Relaxed structures: amorphous SiO2/HfO2 with an oxide layer of 75% Sc and 25% W

Each slab has the added oxide between SiO2 below and HfO2 above. Learned potentials melted, quenched and relaxed it. DFT then relaxed only its middle, for up to 12 steps.

A slab (Hf24O111Sc6Si24W2), relaxed in r2SCAN:
167
Lattice="10.5 0 0 0 10.5 0 0 0 29" pbc="T T F"
O 1.002 2.716 5.206
O 2.278 7.878 5.227
O 2.104 0.169 5.268
O 9.487 4.816 5.323
O 1.642 5.239 5.334
O 3.65 2.209 5.471
O 10.461 9.365 5.53
Si 0.465 4.179 5.748
Si 2.14 1.703 5.82
Si 1.547 9.244 5.809
O 4.192 6.049 5.913
Si 2.596 6.413 5.932
O 9.032 7.354 5.913
O 7.857 9.764 5.876
O 6.905 5.936 5.971
O 5.622 3.816 6.07
O 6.033 1.217 6.242
Si 8.516 5.862 6.184
Si 9.152 8.893 6.342
Si 4.952 2.414 6.418
Si 5.515 5.344 6.585
Si 6.982 0.121 6.945
O 0.287 3.91 7.338
O 1.738 9.137 7.413
O 2.01 1.713 7.456
O 2.138 6.531 7.487
O 8.753 5.523 7.748
O 6.092 9.52 7.775
O 8.085 0.843 7.928
O 4.447 2.524 7.969
O 9.304 9.105 7.977
O 5.449 5.414 8.221
O 3.814 0.083 8.336
Si 2.284 7.912 8.31
Si 9.769 4.477 8.438
Si 3.244 1.565 8.499
O 3.886 8.082 8.558
Si 4.805 9.402 8.746
Si 8.942 10.39 8.94
O 8.84 3.339 9.126
O 0.207 5.137 9.548
O 1.498 7.792 9.695
O 10.192 0.599 9.751
Si 5.427 5.221 9.822
O 2.867 1.818 10.026
O 7.935 10.084 10.192
O 6.732 4.394 10.33
O 4.003 4.542 10.273
O 5.224 9.579 10.273
Si 8.088 3.545 10.547
O 5.51 6.629 10.649
O 7.573 2.117 11.113
Si 0.099 5.136 11.156
Si 1.014 7.831 11.247
Si 0.042 0.278 11.339
O 0.244 9.219 11.442
Si 7.743 0.558 11.486
O 9.249 4.244 11.5
Si 2.832 1.578 11.627
O 10.405 6.676 11.582
Si 3.218 4.503 11.713
O 1.592 4.702 11.682
Si 5.045 9.834 11.835
O 1.274 1.158 11.91
O 3.808 0.355 12.11
Si 5.23 6.776 12.245
O 9.189 0.49 12.298
O 3.335 2.969 12.295
O 2.217 7.76 12.253
O 6.476 10.479 12.316
O 4.729 8.383 12.54
O 4.03 5.651 12.592
O 6.48 6.662 13.205
Sc 2.906 8.04 14.046
O 7.99 1.722 14.383
O 9.859 3.961 14.36
O 6.776 4.29 14.72
O 0.326 9.658 14.694
Sc 9.024 10.468 14.788
Sc 6.673 7.694 14.896
W 8.282 3.381 14.97
O 5.835 9.635 14.993
O 1.551 7.038 15.179
O 4.287 7.084 15.158
O 8.438 8.642 15.203
O 1.922 1.899 15.436
O 3.091 9.533 15.528
O 2.942 4.475 15.722
Sc 0.889 4.969 15.703
Sc 4.998 5.175 15.839
O 9.553 5.991 15.977
Sc 10.254 7.917 16.001
Hf 1.358 0.184 16.074
O 4.263 1.349 16.067
O 6.789 6.468 16.397
W 4.875 10.223 16.35
O 9.807 0.777 16.525
O 8.52 3.261 16.731
Hf 2.971 2.856 16.934
Hf 2.839 7.305 16.906
O 4.947 3.661 17.226
O 0.753 3.581 17.261
O 1.232 8.829 17.292
O 6.234 0.282 17.466
O 1.314 5.996 17.479
O 4.322 6.11 17.546
Hf 8.396 6.109 17.565
O 4.402 8.842 17.581
O 1.453 1.226 17.916
Hf 9.922 2.217 17.993
O 9.435 7.735 18.014
O 6.898 5.116 18.733
O 4.001 1.465 18.843
O 9.372 4.642 18.788
O 2.87 3.985 18.908
Hf 4.76 4.765 18.956
O 2.616 7.395 19.016
O 8.046 2.115 19.089
Hf 1.004 4.784 19.141
Hf 0.751 8.28 19.248
Hf 5.97 1.186 19.255
Hf 4.3 8.312 19.585
Hf 2.204 0.944 19.729
O 0.373 2.818 19.872
Hf 7.835 3.935 19.919
O 2.878 9.687 19.93
O 5.766 3.132 20.023
O 5.561 9.92 20.033
O 0.324 10.088 19.981
O 0.302 6.462 20.072
O 5.074 6.494 20.081
O 1.566 1.211 21.665
O 6.813 1.207 21.653
O 1.569 4.709 21.672
O 6.816 4.714 21.656
O 1.566 8.204 21.665
O 6.815 8.206 21.66
O 4.287 1.2 21.854
O 9.542 1.21 21.855
O 4.292 4.703 21.862
O 9.543 4.706 21.859
O 4.29 8.2 21.86
O 9.541 8.208 21.853
Hf 5.403 2.952 22.137
Hf 5.409 6.453 22.148
Hf 0.158 9.957 22.145
Hf 5.404 9.953 22.142
Hf 0.16 2.958 22.154
Hf 0.16 6.457 22.15
Hf 8.069 1.207 23.239
Hf 8.07 4.706 23.242
Hf 8.073 8.207 23.242
Hf 2.822 1.199 23.25
Hf 2.825 4.7 23.255
Hf 2.822 8.199 23.251
O 1.53 2.952 23.629
O 6.778 2.959 23.605
O 1.53 6.459 23.627
O 6.78 6.458 23.621
O 1.53 9.956 23.616
O 6.778 9.963 23.611
O 3.974 2.946 23.672
O 9.218 2.955 23.675
O 3.974 6.449 23.678
O 9.219 6.459 23.668
O 3.973 9.949 23.675
O 9.219 9.957 23.668

A slab (Hf24O111Sc6Si24W2), relaxed in r2SCAN:
167
Lattice="10.5 0 0 0 10.5 0 0 0 29" pbc="T T F"
O 3.56 4.599 5.087
O 1.228 3.155 5.29
O 6.222 5.467 5.341
O 5.62 2.829 5.413
O 1.014 5.761 5.44
O 0.452 0.403 5.684
Si 5.069 4.354 5.734
Si 2.032 4.522 5.739
O 6.392 0.08 5.798
O 8.871 6.285 5.755
O 6.923 8.059 5.862
O 0.21 8.219 5.945
Si 7.275 6.494 6.096
Si 10.4 6.647 6.241
Si 0.953 1.858 6.251
Si 6.131 1.59 6.365
Si 10.399 9.663 6.617
Si 7.186 9.444 6.677
O 8.786 9.761 6.788
O 2.431 1.623 6.86
O 7.603 1.926 6.925
O 10.278 2.245 7.305
O 4.848 4.446 7.34
O 2.263 4.556 7.351
O 5.017 1.381 7.519
O 8.531 4.134 7.68
O 7.056 6.276 7.688
Si 8.781 2.547 7.812
O 0.083 6.417 7.851
Si 3.51 1.493 8.053
O 0.661 9.747 8.063
O 6.623 9.384 8.212
Si 3.548 4.322 8.31
Si 7.683 5.137 8.618
O 3.064 0.186 8.862
O 3.448 2.837 8.957
Si 1.466 0.006 9.241
O 8.661 1.938 9.232
Si 10.388 5.72 9.329
O 3.61 5.47 9.434
O 0.986 1.539 9.528
O 0.312 4.125 9.634
O 6.659 4.361 9.632
O 8.799 5.786 9.624
Si 6.78 9.437 9.834
O 0.728 6.616 10.377
O 6.978 7.947 10.435
O 5.365 10.026 10.408
O 8.028 10.312 10.446
Si 0.473 2.732 10.473
O 3.703 7.935 10.504
O 1.195 9.652 10.554
Si 8.238 1.396 10.693
Si 3.912 6.355 10.743
O 6.774 2.038 10.894
Si 6.308 3.594 11.039
O 9.65 2.122 11.309
O 4.761 3.558 11.436
O 5.383 6.119 11.373
Si 4.409 9.155 11.382
O 1.37 2.908 11.823
O 2.741 5.829 11.843
Si 6.429 7.321 11.85
Si 1.191 6.582 11.94
Si 1.637 9.616 12.115
O 3.243 9.986 12.116
O 7.306 3.977 12.32
Sc 3.095 3.767 12.36
O 1.437 8.057 12.539
O 5.389 8.437 12.459
O 0.224 5.703 12.828
O 7.554 6.841 12.838
O 0.815 0.168 12.979
O 8.224 1.332 13.023
Sc 10.408 1.823 13.339
Si 7.645 2.796 13.457
Sc 8.916 5.635 13.671
O 8.988 3.471 14.116
O 3.084 3.526 14.248
O 6.396 2.626 14.465
O 6.776 9.133 14.901
O 5.953 5.763 15.077
Sc 6.566 0.51 15.207
O 0.696 2.84 15.181
O 8.779 6.604 15.292
Hf 7.008 7.339 15.57
W 2.272 3.853 15.893
Sc 5.963 4.044 15.933
O 0.98 0.323 16.139
O 1.442 5.383 16.088
O 4.869 0.695 16.158
O 8.261 1.16 16.159
Hf 9.388 2.832 16.312
O 7.946 4.177 16.416
O 3.983 4.351 16.527
O 2.348 8.86 17.4
O 2.01 3.215 17.583
O 6.81 7.057 17.62
W 1.303 10.244 17.721
O 9.937 4.231 17.855
O 6.575 9.703 17.872
O 9.843 1.737 17.986
O 9.952 9.647 17.979
Hf 4.893 0.38 18.07
O 6.457 1.765 18.094
O 6.239 4.541 18.098
O 9.868 6.749 18.113
Hf 8.171 5.423 18.204
O 2.79 6.444 18.158
Hf 8.234 0.371 18.298
O 2.772 0.85 18.255
Hf 0.996 5.52 18.341
Sc 4.505 5.456 18.387
O 4.521 9.168 19.214
Hf 6.463 8.165 19.385
Hf 2.695 2.549 19.53
O 4.266 3.916 19.537
Hf 2.868 8.013 19.471
Hf 9.907 8.199 19.547
Hf 9.928 2.918 19.613
Hf 6.24 3.04 19.569
O 1.233 9.249 19.639
O 8.129 4.027 19.67
O 8.164 9.284 19.721
O 1.174 4.082 19.773
O 4.62 1.493 19.929
O 8.008 6.726 19.931
O 4.751 6.768 19.925
O 0.994 1.528 20.042
O 8.185 1.49 19.992
O 1.059 6.756 20.006
O 2.843 2.642 21.636
O 6.346 2.646 21.633
O 9.837 2.648 21.637
O 2.859 7.891 21.629
O 6.353 7.895 21.629
O 9.845 7.896 21.636
O 2.848 0.116 21.825
O 6.352 0.119 21.824
O 9.85 0.118 21.828
O 2.852 5.364 21.829
O 6.352 5.366 21.831
O 9.851 5.37 21.839
Hf 1.099 1.232 22.119
Hf 4.6 1.233 22.114
Hf 8.1 1.238 22.116
Hf 1.104 6.479 22.119
Hf 4.603 6.482 22.116
Hf 8.1 6.485 22.121
Hf 2.849 3.896 23.221
Hf 6.348 3.896 23.221
Hf 9.847 3.897 23.226
Hf 2.854 9.144 23.214
Hf 6.353 9.147 23.214
Hf 9.851 9.149 23.219
O 1.093 2.6 23.592
O 4.599 2.602 23.588
O 8.093 2.604 23.594
O 4.598 5.045 23.647
O 1.109 7.85 23.586
O 4.607 7.853 23.587
O 8.097 7.855 23.593
O 1.101 10.291 23.645
O 4.601 10.295 23.639
O 8.103 10.298 23.642
O 1.103 5.042 23.651
O 8.098 5.047 23.651

A slab (Hf24O111Sc6Si24W2), relaxed in r2SCAN:
167
Lattice="10.5 0 0 0 10.5 0 0 0 29" pbc="T T F"
O 8.038 7.598 5.219
O 9.515 9.741 5.242
O 1.297 8.131 5.305
O 1.614 5.299 5.422
O 1.598 0.231 5.469
O 8.597 4.931 5.605
O 2.584 2.646 5.719
O 6.602 9.758 5.698
Si 8.099 9.102 5.849
Si 0.568 9.525 5.802
Si 1.216 6.733 6.145
O 4.185 0.449 6.18
O 0.085 3.268 6.217
Si 1.607 3.85 6.226
Si 8.619 6.443 6.183
Si 2.69 1.112 6.302
O 10.165 6.702 6.585
Si 9.147 3.828 6.68
O 7.977 2.748 6.846
Si 5.559 10.349 6.838
O 0.426 9.484 7.428
O 2.138 6.81 7.48
O 8.351 9.051 7.461
O 6.371 1.012 7.585
O 7.773 6.522 7.556
O 2.039 4.202 7.745
O 2.243 1.185 7.871
O 9.152 0.88 8.046
Si 7.746 1.691 8.042
O 5.19 9.317 8.07
O 9.245 4.48 8.189
Si 9.56 9.828 8.216
Si 2.451 5.575 8.493
Si 8.066 5.465 8.736
O 4.051 5.562 8.738
O 6.657 4.666 8.815
Si 2.225 1.71 9.395
Si 5.419 5.494 9.544
O 7.548 1.97 9.615
Si 5.414 8.74 9.607
O 3.69 2.423 9.675
O 0.981 2.665 9.732
O 5.833 7.111 9.714
O 9.599 9.435 9.762
O 1.741 5.8 9.934
O 8.645 6.214 10.016
O 6.506 9.861 10.111
O 2.016 0.429 10.392
Si 6.947 0.835 10.647
O 4.204 8.832 10.701
O 5.161 4.43 10.775
Si 4.622 2.879 10.92
O 5.747 1.718 11.259
Si 9.211 9.642 11.325
Sc 0.337 3.225 11.447
Si 1.554 6.103 11.542
Si 8.929 6.699 11.537
O 8.21 0.418 11.593
O 0.042 6.685 11.743
O 8.524 8.254 11.815
Si 1.502 0.276 11.931
O 2.699 7.155 12.058
O 0.084 9.986 12.077
O 3.743 2.845 12.248
Si 3.561 8.564 12.192
O 1.489 4.644 12.27
O 8.033 5.676 12.403
O 1.24 1.764 12.575
O 2.582 9.787 12.615
O 9.539 3.339 13.023
O 4.71 8.574 13.36
Hf 7.782 4.086 13.543
Si 4.363 2.693 13.739
O 5.856 3.366 13.747
O 4.176 1.163 14.241
Sc 1.084 3.274 14.217
O 3.191 3.534 14.595
Si 5.665 8.861 14.67
O 6.651 10.188 14.677
O 1.526 7.655 14.824
O 6.623 7.604 14.896
O 8.233 5.202 15.084
O 0.636 5.006 15.268
O 8.113 2.307 15.396
O 0.7 2.067 15.686
Hf 7.972 0.394 15.941
Sc 3.815 0.566 16.02
Sc 8.128 7.112 15.979
O 9.063 9.159 16.004
W 1.254 6.511 16.07
O 4.772 9.189 16.061
Sc 3.778 4.1 16.403
O 5.638 5.217 16.372
O 4.777 2.307 16.542
Sc 8.374 3.884 16.547
O 2.853 5.864 16.627
O 10.095 7.074 16.869
Hf 0.021 9.137 17.508
O 1.669 0.158 17.647
O 9.526 0.562 17.629
Hf 0.578 2.032 17.63
O 2.272 3.252 17.586
O 1.711 7.874 17.647
O 6.906 0.307 17.701
O 7.987 5.668 17.722
O 6.853 7.556 17.73
O 9.811 3.594 17.863
W 6 5.637 18.045
O 4.372 0.299 18.053
O 7.012 3.557 18.103
Hf 5.452 9.009 18.266
Hf 5.48 2.097 18.416
O 4.64 6.907 18.482
O 4.621 4.26 18.565
O 9.3 8.856 19.071
Hf 2.795 0.235 19.431
Hf 8.244 0.349 19.423
Hf 2.666 7.408 19.354
Hf 2.806 3.669 19.464
Hf 8.575 3.814 19.537
Hf 8.3 7.095 19.453
O 3.971 8.992 19.624
O 1.502 2.007 19.765
O 4.015 2.023 19.769
O 9.31 1.976 19.814
O 1.991 5.524 19.797
O 6.777 9.092 19.845
O 6.769 1.751 19.937
O 6.729 5.588 19.89
O 9.449 5.593 19.899
O 1.489 9.059 19.911
O 2.678 0.254 21.543
O 7.928 0.254 21.547
O 2.675 3.754 21.545
O 7.928 3.753 21.549
O 2.678 7.254 21.542
O 7.93 7.252 21.548
O 0.149 0.254 21.736
O 5.4 0.254 21.74
O 0.148 3.754 21.74
O 5.398 3.752 21.739
O 0.149 7.254 21.739
O 5.402 7.253 21.739
Hf 1.264 2.005 22.026
Hf 6.515 2.004 22.032
Hf 1.263 5.505 22.026
Hf 6.515 5.502 22.03
Hf 1.265 9.004 22.024
Hf 6.516 9.003 22.029
Hf 3.928 0.252 23.129
Hf 9.181 0.252 23.13
Hf 3.927 3.751 23.13
Hf 9.178 3.753 23.133
Hf 3.928 7.252 23.126
Hf 9.179 7.253 23.132
O 2.633 2.005 23.501
O 7.884 2.005 23.507
O 2.632 5.508 23.5
O 7.882 5.505 23.506
O 2.634 9.007 23.499
O 7.884 9.006 23.505
O 5.075 2.002 23.556
O 10.326 2.002 23.553
O 5.073 5.501 23.552
O 10.325 5.504 23.554
O 5.075 9.002 23.552
O 10.326 9.004 23.552

A slab (Hf24O111Sc6Si24W2), relaxed in r2SCAN:
167
Lattice="10.5 0 0 0 10.5 0 0 0 29" pbc="T T F"
O 6.117 7.909 5.126
O 3.55 8.438 5.065
O 8.722 7.001 5.297
O 0.806 8.001 5.259
O 2.307 5.9 5.506
O 5.354 0.035 5.724
Si 2.321 7.546 5.687
O 6.654 5.325 5.767
Si 4.986 8.916 5.751
Si 7.18 6.887 5.857
O 6.625 2.439 6.129
Si 10.06 7.42 6.163
Si 6.469 0.862 6.649
O 7.717 10.283 6.593
O 0.992 3.598 6.7
Si 6.401 3.985 6.71
Si 1.484 5.181 6.754
O 0.138 6.085 6.924
O 9.618 8.591 7.215
O 4.889 4.062 7.279
O 7.299 7.582 7.343
O 2.421 7.739 7.302
O 4.834 8.659 7.358
Si 8.091 9.01 7.58
O 7.447 4.266 7.909
Si 1.266 2.675 8.035
O 2.571 5.163 7.98
O 0.709 1.144 8.147
O 2.777 10.134 8.145
O 2.889 2.609 8.226
Si 3.432 8.661 8.152
O 6.251 1.048 8.274
Si 3.678 4.028 8.346
O 7.754 9.521 9.085
Si 1.609 0.223 9.188
O 6.183 6.261 9.307
Si 7.256 0.543 9.434
Si 7.229 5.001 9.356
O 3.81 7.65 9.404
O 0.882 3.312 9.508
O 8.628 1.371 9.726
O 4.16 4.768 9.722
Si 4.657 6.328 9.934
O 8.77 5.082 9.953
O 0.651 9.635 10.023
O 2.338 1.197 10.272
O 6.369 0.758 10.738
O 6.745 4.186 10.729
Si 1.521 2.539 10.841
Si 9.24 1.47 11.237
Si 8.267 4.322 11.359
O 0.282 1.706 11.468
O 4.662 6.616 11.53
Si 0.004 9.334 11.523
O 4.988 9.284 11.587
O 9.212 10.378 11.832
O 8.582 2.81 11.867
O 2.157 3.472 11.938
O 9.675 7.918 11.876
Si 5.63 0.21 12.033
Si 4.734 7.935 12.445
O 8.697 5.399 12.483
O 4.51 1.224 12.586
O 1.209 9.419 12.572
Si 9.788 6.553 12.923
O 0.77 6.029 13.041
O 6.757 10.488 13.169
O 3.402 8.135 13.36
Sc 7.872 8.72 13.381
O 5.989 7.77 13.482
Sc 1.781 4.448 13.674
Si 2.155 9.11 13.863
O 10.392 3.488 13.995
Si 3.919 1.262 14.092
O 9.059 7.202 14.236
O 2.805 0.071 14.287
O 7.66 2.615 14.537
O 3.361 2.717 14.501
O 4.076 5.552 14.865
O 1.361 8.504 15.091
O 8.046 9.39 15.114
Hf 7.205 0.702 15.17
O 5.022 0.82 15.21
W 9.182 3.336 15.252
Sc 5.003 7.197 15.272
O 1.811 4.621 15.714
O 8.593 4.957 15.668
O 9.309 1.335 15.813
Hf 3.767 3.988 16.037
O 3.841 8.479 16.197
Hf 8.704 7.012 16.39
O 6.527 7.161 16.528
O 1.668 0.978 16.594
Sc 3.544 10.348 16.698
O 10.285 3.251 16.819
O 5.596 4.043 16.828
Sc 1.849 7.759 16.901
O 6.843 0.686 17.016
O 0.071 6.582 17.07
W 0.088 1.299 17.271
Sc 1.143 4.762 17.625
O 2.894 3.325 17.819
O 8.421 8.355 17.835
O 2.659 6.166 17.965
O 2.267 9.381 18.029
O 9.934 10.334 18.034
O 8.032 5.892 18.172
O 7.939 2.718 18.33
Hf 6.637 4.334 18.447
O 4.42 0.52 18.482
Hf 6.512 7.672 18.558
Hf 6.491 1.067 18.822
O 0.358 2.047 18.924
O 4.635 8.163 19.139
O 5.527 5.846 19.209
O 6.784 9.644 19.213
O 5.456 2.834 19.418
O 10.401 4.605 19.395
Hf 3.482 2.647 19.622
Hf 8.871 9.387 19.6
Hf 3.625 6.316 19.727
Hf 3.309 9.601 19.703
Hf 9.297 6.241 19.831
O 10.231 7.954 19.846
Hf 9.233 2.904 19.86
O 8.177 0.987 20.207
O 2.588 0.952 20.31
O 2.813 4.442 20.264
O 7.909 4.431 20.322
O 7.717 7.641 20.285
O 2.475 7.859 20.36
O 3.808 2.659 21.934
O 9.057 2.656 21.933
O 3.809 6.148 21.933
O 9.057 6.153 21.932
O 3.811 9.649 21.928
O 9.063 9.651 21.932
O 1.278 2.651 22.123
O 6.528 2.653 22.127
O 1.279 6.15 22.124
O 6.529 6.151 22.129
O 6.534 9.65 22.121
O 1.283 9.652 22.131
Hf 2.395 0.903 22.413
Hf 7.646 0.903 22.409
Hf 2.398 4.402 22.415
Hf 7.647 4.402 22.415
Hf 2.398 7.9 22.411
Hf 7.65 7.901 22.414
Hf 5.06 2.651 23.519
Hf 10.309 2.652 23.517
Hf 5.06 6.149 23.52
Hf 10.311 6.151 23.518
Hf 5.063 9.649 23.512
Hf 10.31 9.65 23.52
O 0.954 0.903 23.942
O 3.763 0.904 23.884
O 6.205 0.898 23.934
O 9.011 0.905 23.885
O 0.958 4.399 23.941
O 3.764 4.409 23.893
O 6.209 4.398 23.944
O 9.015 4.409 23.89
O 0.96 7.899 23.94
O 3.767 7.902 23.883
O 6.21 7.903 23.941
O 9.017 7.903 23.89

A slab (Hf24O111Sc6Si24W2), relaxed in r2SCAN:
167
Lattice="10.5 0 0 0 10.5 0 0 0 29" pbc="T T F"
O 10.174 3.996 5.135
O 0.719 6.55 5.203
O 10.313 9.225 5.296
O 7.575 3.194 5.437
O 9.475 1.37 5.526
O 2.319 4.42 5.513
O 6.128 1.006 5.613
Si 9.132 2.937 5.843
O 4.923 3.544 5.788
Si 0.816 5 5.767
Si 0.765 8.012 5.907
O 2.261 8.677 5.967
Si 6.217 2.586 6.114
O 4.152 6.164 6.056
Si 10.264 0.127 6.18
O 5.412 8.695 6.19
Si 3.755 4.588 6.286
O 3.888 0.28 6.366
O 1.303 0.606 6.396
Si 5.433 10.312 6.507
Si 2.505 10.096 6.769
Si 4.936 7.294 6.932
O 9.269 3.171 7.448
O 0.504 5.069 7.365
O 6.242 6.45 7.379
O 0.287 7.834 7.451
O 9.679 10.195 7.643
O 6.409 2.52 7.739
O 3.454 4.271 7.85
O 8.171 8.088 7.801
O 6.099 10.469 7.99
Si 9.75 4.507 8.233
O 4.032 7.667 8.236
Si 9.619 8.668 8.201
O 8.523 5.543 8.359
Si 7.463 6.754 8.372
O 2.544 9.824 8.361
Si 6.594 1.3 8.801
Si 3.46 4.594 9.464
O 7.992 1.322 9.594
O 10.154 4.144 9.729
Si 4.887 7.348 9.657
O 6.536 7.266 9.666
O 2.02 5.144 9.832
O 9.831 8.514 9.785
Si 2.94 9.562 9.891
O 5.452 1.432 9.964
O 4.456 5.802 9.973
O 4.377 8.811 10.318
O 3.688 3.24 10.354
O 1.854 8.554 10.519
O 3.062 0.54 10.564
Si 0.712 4.879 10.722
Si 4.141 1.764 10.839
Si 0.387 7.976 10.898
O 0.227 6.391 11.055
Si 8.229 1.17 11.223
O 9.668 0.391 11.482
O 7.108 0.13 11.727
O 0.905 3.921 11.969
O 8.456 2.504 12.081
Sc 5.478 9.991 12.316
O 4.452 1.529 12.435
O 5.4 7.922 12.381
O 0.052 8.567 12.353
Sc 10.322 2.569 12.841
Si 9.995 9.991 12.811
O 0.714 0.495 13.361
O 8.864 9.807 13.9
O 7.015 6.315 14.042
W 5.656 7.442 14.098
O 6.101 3.29 14.217
O 6.062 9.476 14.191
Sc 4.242 2.494 14.398
O 4.198 6.531 14.483
O 0.342 2.961 14.635
Si 1.403 0.523 14.857
O 2.425 1.759 14.996
O 2.424 9.755 14.975
O 3.092 4.011 15.184
O 8.006 1.266 15.463
Hf 7.72 9.622 15.537
W 7.018 2.734 15.662
Si 1.598 3.303 15.651
O 8.009 4.231 15.762
O 1.151 7.608 15.83
O 0.262 0.5 15.95
O 5.339 1.653 15.924
O 6.304 7.875 15.917
Sc 2.647 5.984 15.982
Sc 7.779 6.285 16.075
O 8.855 8.035 16.069
O 1.014 4.801 16.154
Si 2.241 8.738 16.219
O 3.583 7.928 16.572
O 1.481 2.646 17.256
O 6.7 9.936 17.428
O 6.67 2.952 17.575
Hf 10.296 7.912 17.601
O 1.548 9.388 17.57
O 3.721 5.683 17.686
O 6.44 6.137 17.704
O 9.094 6.1 17.67
Hf 5.356 8.218 17.817
O 9.368 9.877 17.793
Hf 0.099 1.088 17.879
O 9.436 2.739 17.855
O 4.156 2.808 17.946
O 4.208 9.936 17.909
Sc 0.158 4.557 18.013
Hf 5.331 1.093 18.057
O 1.084 6.43 18.089
Hf 5.266 4.508 18.298
O 1.594 0.961 19.275
Hf 2.707 2.707 19.328
O 6.842 8.116 19.282
Hf 8.033 9.824 19.296
O 6.867 1.095 19.393
Hf 8.109 2.826 19.358
O 1.605 4.366 19.444
Hf 2.59 6.294 19.393
Hf 7.932 6.257 19.356
Hf 2.726 9.66 19.37
O 4.177 7.882 19.547
O 6.819 4.485 19.635
O 9.341 7.961 19.605
O 9.385 1.026 19.78
O 4.138 1.062 19.815
O 9.34 4.563 19.785
O 1.687 8.087 19.843
O 4.116 4.539 19.894
O 3.011 2.775 21.441
O 8.262 2.777 21.445
O 3.003 6.261 21.444
O 8.253 6.261 21.445
O 3.01 9.764 21.442
O 8.262 9.764 21.444
O 0.286 2.766 21.635
O 5.536 2.77 21.638
O 0.279 6.263 21.64
O 5.529 6.269 21.645
O 0.286 9.761 21.632
O 5.532 9.766 21.639
Hf 4.421 1.019 21.927
Hf 9.672 1.013 21.925
Hf 4.415 4.517 21.93
Hf 9.662 4.513 21.931
Hf 4.415 8.016 21.931
Hf 9.667 8.012 21.928
Hf 1.753 2.766 23.023
Hf 7.004 2.769 23.028
Hf 1.748 6.261 23.027
Hf 6.999 6.266 23.031
Hf 1.752 9.761 23.023
Hf 7.002 9.766 23.025
O 3.044 1.018 23.392
O 8.295 1.018 23.392
O 3.039 4.515 23.401
O 8.289 4.517 23.406
O 3.04 8.014 23.398
O 8.292 8.014 23.396
O 0.605 1.012 23.45
O 5.855 1.017 23.453
O 0.598 4.513 23.457
O 5.848 4.517 23.459
O 0.601 8.014 23.456
O 5.851 8.021 23.461
